Relaxed structures from a DFT study of HfCl4 adsorbed on bare hexagonal La2O3(0001)

They can include metastable forms and reference structures, such as a clean host or a free molecule. Learned potentials proposed many of the starting structures, and made any amorphous part.

A slab (Cl4HfLa36O54), relaxed in r2SCAN+rVV10 with the first 45 atoms held:
95
Lattice="11.7859 0 0 -5.893 10.2069 0 0 0 31" pbc="T T F"
O 1.963 1.134 5
O 5.891 1.134 5
O 9.82 1.134 5
O -0.001 4.536 5
O 3.927 4.536 5
O 7.856 4.536 5
O -1.966 7.938 5
O 1.963 7.938 5
O 5.891 7.938 5
La -0.001 2.267 5.603
La 3.928 2.267 5.603
La 7.856 2.267 5.603
La -1.965 5.67 5.603
La 1.963 5.67 5.603
La 5.892 5.67 5.603
La -3.93 9.072 5.603
La -0.001 9.072 5.603
La 3.928 9.072 5.603
O 3.926 0 7.106
O 7.855 0 7.106
O 11.784 0 7.106
O 1.962 3.402 7.106
O 5.891 3.402 7.106
O 9.819 3.402 7.106
O -0.002 6.805 7.106
O 3.926 6.805 7.106
O 7.855 6.805 7.106
La 1.96 1.131 8.585
La 5.888 1.131 8.585
La 9.817 1.131 8.585
La -0.005 4.533 8.585
La 3.924 4.533 8.585
La 7.853 4.533 8.585
La -1.969 7.936 8.585
La 1.96 7.936 8.585
La 5.888 7.936 8.585
O -0.004 2.265 9.241
O 3.924 2.265 9.241
O 7.853 2.265 9.241
O -1.968 5.668 9.241
O 1.96 5.668 9.241
O 5.889 5.668 9.241
O -3.933 9.07 9.241
O -0.004 9.07 9.241
O 3.924 9.07 9.241
O 5.832 1.147 10.989
O 1.987 1.157 10.993
O -0.013 4.536 11.047
O 3.924 4.496 10.995
O 7.879 4.569 11.027
O -1.955 7.908 11.017
O 9.846 1.098 11.072
O 1.968 7.934 11.099
O 5.848 7.949 11.082
La 0.022 2.255 11.687
La 3.919 2.267 11.687
La 7.837 2.262 11.693
La 1.986 5.634 11.67
La 5.879 5.647 11.673
La -1.966 5.672 11.68
La -3.917 9.085 11.695
La -0.02 9.108 11.679
La 3.903 9.076 11.739
O 7.616 0.177 13.064
O 5.992 3.431 13.149
O 3.955 6.557 13.126
O 0.319 0.059 13.237
O 9.796 3.326 13.199
O 1.936 3.38 13.161
O -0.003 6.823 13.215
O -3.982 6.94 13.246
O -2.063 10.069 13.234
O 3.854 9.075 14.448
La 1.887 7.863 14.556
La 5.839 7.869 14.563
La 5.958 1.131 14.685
La 1.958 1.229 14.695
La 9.851 1.215 14.706
La 0.001 4.546 14.659
La 7.84 4.523 14.709
La 3.935 4.557 14.676
La -1.866 7.912 14.712
O 3.97 2.279 15.101
O 0.007 2.335 15.249
O -1.969 5.657 15.191
O 0.069 9.064 15.218
O 1.957 5.665 15.275
O 5.883 5.685 15.26
O 7.892 2.273 15.356
O -3.942 8.952 15.697
Cl 5.249 9.619 17.174
Hf -4.095 9.06 17.578
Cl -1.78 8.427 17.848
Cl 2.198 1.188 17.939
Cl 6.925 7.027 18.531

A slab (Cl4HfLa36O54), relaxed in r2SCAN+rVV10 with the first 45 atoms held:
95
Lattice="11.7859 0 0 -5.893 10.2069 0 0 0 31" pbc="T T F"
O 1.963 1.134 5
O 5.891 1.134 5
O 9.82 1.134 5
O -0.001 4.536 5
O 3.927 4.536 5
O 7.856 4.536 5
O -1.966 7.938 5
O 1.963 7.938 5
O 5.891 7.938 5
La -0.001 2.267 5.603
La 3.928 2.267 5.603
La 7.856 2.267 5.603
La -1.965 5.67 5.603
La 1.963 5.67 5.603
La 5.892 5.67 5.603
La -3.93 9.072 5.603
La -0.001 9.072 5.603
La 3.928 9.072 5.603
O 3.926 0 7.106
O 7.855 0 7.106
O 11.784 0 7.106
O 1.962 3.402 7.106
O 5.891 3.402 7.106
O 9.819 3.402 7.106
O -0.002 6.805 7.106
O 3.926 6.805 7.106
O 7.855 6.805 7.106
La 1.96 1.131 8.585
La 5.888 1.131 8.585
La 9.817 1.131 8.585
La -0.005 4.533 8.585
La 3.924 4.533 8.585
La 7.853 4.533 8.585
La -1.969 7.936 8.585
La 1.96 7.936 8.585
La 5.888 7.936 8.585
O -0.004 2.265 9.241
O 3.924 2.265 9.241
O 7.853 2.265 9.241
O -1.968 5.668 9.241
O 1.96 5.668 9.241
O 5.889 5.668 9.241
O -3.933 9.07 9.241
O -0.004 9.07 9.241
O 3.924 9.07 9.241
O 1.928 1.106 11.018
O 5.921 1.112 11.034
O 9.823 1.162 11.043
O 0.007 4.526 11.035
O 7.846 4.539 11.041
O 3.931 4.574 11.018
O -1.976 7.939 11.042
O 1.935 7.917 11.044
O 5.901 7.928 10.992
La 0.017 2.269 11.687
La 3.926 2.264 11.691
La 7.848 2.269 11.693
La 1.968 5.647 11.686
La -1.962 5.664 11.662
La 5.883 5.684 11.678
La -3.95 9.067 11.678
La -0.011 9.072 11.694
La 3.928 9.068 11.694
O 3.869 0.055 13.141
O 2.091 3.325 13.06
O -1.961 3.44 13.134
O 5.813 3.415 13.142
O -0.034 6.771 13.134
O 7.81 6.827 13.195
O 3.972 6.983 13.232
O 2.066 10.146 13.216
O 5.757 10.068 13.232
La 9.845 1.254 14.603
La -0.052 4.561 14.593
La 7.846 4.579 14.628
La 1.868 7.849 14.602
La -2.012 7.92 14.627
La 2.035 1.126 14.66
La 3.964 4.471 14.659
La 5.94 7.906 14.731
La 5.932 1.108 14.777
O 0.057 2.307 14.987
O 1.954 5.593 14.993
O 7.875 2.33 15.084
O -0.049 9.019 15.077
O 5.889 5.652 15.227
O -3.919 9.076 15.23
O 3.967 2.24 15.338
O -1.985 5.677 15.255
O 3.814 9.132 15.65
Hf 3.645 9.23 17.518
Cl 7.416 0.247 17.669
Cl 10.639 1.175 17.729
Cl 2.331 7.202 17.731
Cl 5.699 8.045 17.976

A slab (Cl4HfLa36O54), relaxed in r2SCAN+rVV10 with the first 45 atoms held:
95
Lattice="11.7859 0 0 -5.893 10.2069 0 0 0 31" pbc="T T F"
O 1.963 1.134 5
O 5.891 1.134 5
O 9.82 1.134 5
O -0.001 4.536 5
O 3.927 4.536 5
O 7.856 4.536 5
O -1.966 7.938 5
O 1.963 7.938 5
O 5.891 7.938 5
La -0.001 2.267 5.603
La 3.928 2.267 5.603
La 7.856 2.267 5.603
La -1.965 5.67 5.603
La 1.963 5.67 5.603
La 5.892 5.67 5.603
La -3.93 9.072 5.603
La -0.001 9.072 5.603
La 3.928 9.072 5.603
O 3.926 0 7.106
O 7.855 0 7.106
O 11.784 0 7.106
O 1.962 3.402 7.106
O 5.891 3.402 7.106
O 9.819 3.402 7.106
O -0.002 6.805 7.106
O 3.926 6.805 7.106
O 7.855 6.805 7.106
La 1.96 1.131 8.585
La 5.888 1.131 8.585
La 9.817 1.131 8.585
La -0.005 4.533 8.585
La 3.924 4.533 8.585
La 7.853 4.533 8.585
La -1.969 7.936 8.585
La 1.96 7.936 8.585
La 5.888 7.936 8.585
O -0.004 2.265 9.241
O 3.924 2.265 9.241
O 7.853 2.265 9.241
O -1.968 5.668 9.241
O 1.96 5.668 9.241
O 5.889 5.668 9.241
O -3.933 9.07 9.241
O -0.004 9.07 9.241
O 3.924 9.07 9.241
O 9.766 1.143 11.027
O 5.911 1.173 11.011
O 0.059 4.553 11.002
O 3.888 4.564 11.011
O 1.918 7.83 11.014
O -1.968 7.984 11.032
O 1.965 1.12 11.123
O 7.838 4.457 11.13
O 5.93 7.987 11.082
La 7.847 2.2 11.686
La -0.029 2.277 11.672
La 3.943 2.292 11.719
La 1.987 5.633 11.708
La -1.934 5.699 11.672
La 5.853 5.705 11.694
La 3.86 9.047 11.7
La -0.005 9.106 11.713
La -3.892 9.05 11.757
O -3.741 6.604 13.102
O 1.891 9.722 13.133
O 4.237 0.283 13.159
O 1.727 3.308 13.222
O 4.129 6.936 13.239
O 11.424 0.158 13.259
O -1.702 3.672 13.301
O 5.626 3.746 13.321
O -0.369 6.717 13.465
O 7.845 2.079 14.215
La 7.846 4.44 14.278
O -3.895 9.175 14.344
La 1.953 1.29 14.648
La 5.761 8.112 14.645
La 0.119 4.463 14.687
La 5.762 1.094 14.789
La 9.894 1.133 14.767
La -2.085 7.831 14.839
La 1.892 8.016 14.813
La 4.133 4.626 15.112
O 2.049 5.674 15.072
O 3.849 2.334 15.376
O 6.219 5.885 15.403
O -0.149 9.049 15.432
O 3.852 9.137 15.435
O 0.032 2.285 15.459
O -2.916 5.798 16.048
Cl 6.944 3.285 16.907
Hf 7.249 5.857 17.193
Cl -4.479 8.337 17.276
Cl 4.71 5.786 17.863
Cl 8.118 5.518 19.378

A slab (Cl4HfLa36O54), relaxed in r2SCAN+rVV10 with the first 45 atoms held:
95
Lattice="11.7859 0 0 -5.893 10.2069 0 0 0 31" pbc="T T F"
O 1.963 1.134 5
O 5.891 1.134 5
O 9.82 1.134 5
O -0.001 4.536 5
O 3.927 4.536 5
O 7.856 4.536 5
O -1.966 7.938 5
O 1.963 7.938 5
O 5.891 7.938 5
La -0.001 2.267 5.603
La 3.928 2.267 5.603
La 7.856 2.267 5.603
La -1.965 5.67 5.603
La 1.963 5.67 5.603
La 5.892 5.67 5.603
La -3.93 9.072 5.603
La -0.001 9.072 5.603
La 3.928 9.072 5.603
O 3.926 0 7.106
O 7.855 0 7.106
O 11.784 0 7.106
O 1.962 3.402 7.106
O 5.891 3.402 7.106
O 9.819 3.402 7.106
O -0.002 6.805 7.106
O 3.926 6.805 7.106
O 7.855 6.805 7.106
La 1.96 1.131 8.585
La 5.888 1.131 8.585
La 9.817 1.131 8.585
La -0.005 4.533 8.585
La 3.924 4.533 8.585
La 7.853 4.533 8.585
La -1.969 7.936 8.585
La 1.96 7.936 8.585
La 5.888 7.936 8.585
O -0.004 2.265 9.241
O 3.924 2.265 9.241
O 7.853 2.265 9.241
O -1.968 5.668 9.241
O 1.96 5.668 9.241
O 5.889 5.668 9.241
O -3.933 9.07 9.241
O -0.004 9.07 9.241
O 3.924 9.07 9.241
O 1.935 1.111 11.044
O 5.901 1.125 10.992
O 9.808 1.135 11.041
O 0.028 4.515 11.033
O 7.821 4.508 11.017
O 3.928 4.565 11.043
O 1.953 7.941 11.043
O 5.899 7.93 11.034
O -1.964 7.977 11.018
La -0.012 2.269 11.692
La 3.928 2.263 11.693
La 7.835 2.262 11.678
La -1.968 5.668 11.69
La 1.953 5.672 11.693
La 5.91 5.672 11.685
La -3.926 9.049 11.686
La -0.011 9.087 11.678
La 3.93 9.067 11.663
O 9.763 3.458 13.142
O -3.806 6.725 13.059
O -0.084 6.822 13.141
O 3.936 6.843 13.135
O 5.855 10.176 13.133
O 7.807 0.023 13.196
O 3.976 0.18 13.232
O 2.061 3.338 13.211
O 5.755 3.269 13.232
La 1.863 1.046 14.596
La 9.771 1.116 14.628
La 3.951 4.661 14.598
La 1.95 7.984 14.627
La 5.839 7.964 14.594
La 5.934 1.104 14.735
La 7.925 4.531 14.658
La -1.928 7.875 14.658
La 0.035 4.509 14.775
O 5.949 5.711 14.995
O -3.939 8.997 14.986
O -0.052 2.215 15.079
O 1.979 5.733 15.074
O 7.863 2.273 15.229
O -0.005 9.057 15.232
O -1.928 5.644 15.336
O 3.906 9.08 15.255
O 3.803 2.335 15.647
Hf 3.623 2.438 17.514
Cl 2.306 0.41 17.722
Cl 1.502 3.663 17.662
Cl 4.721 4.591 17.726
Cl 5.676 1.252 17.981
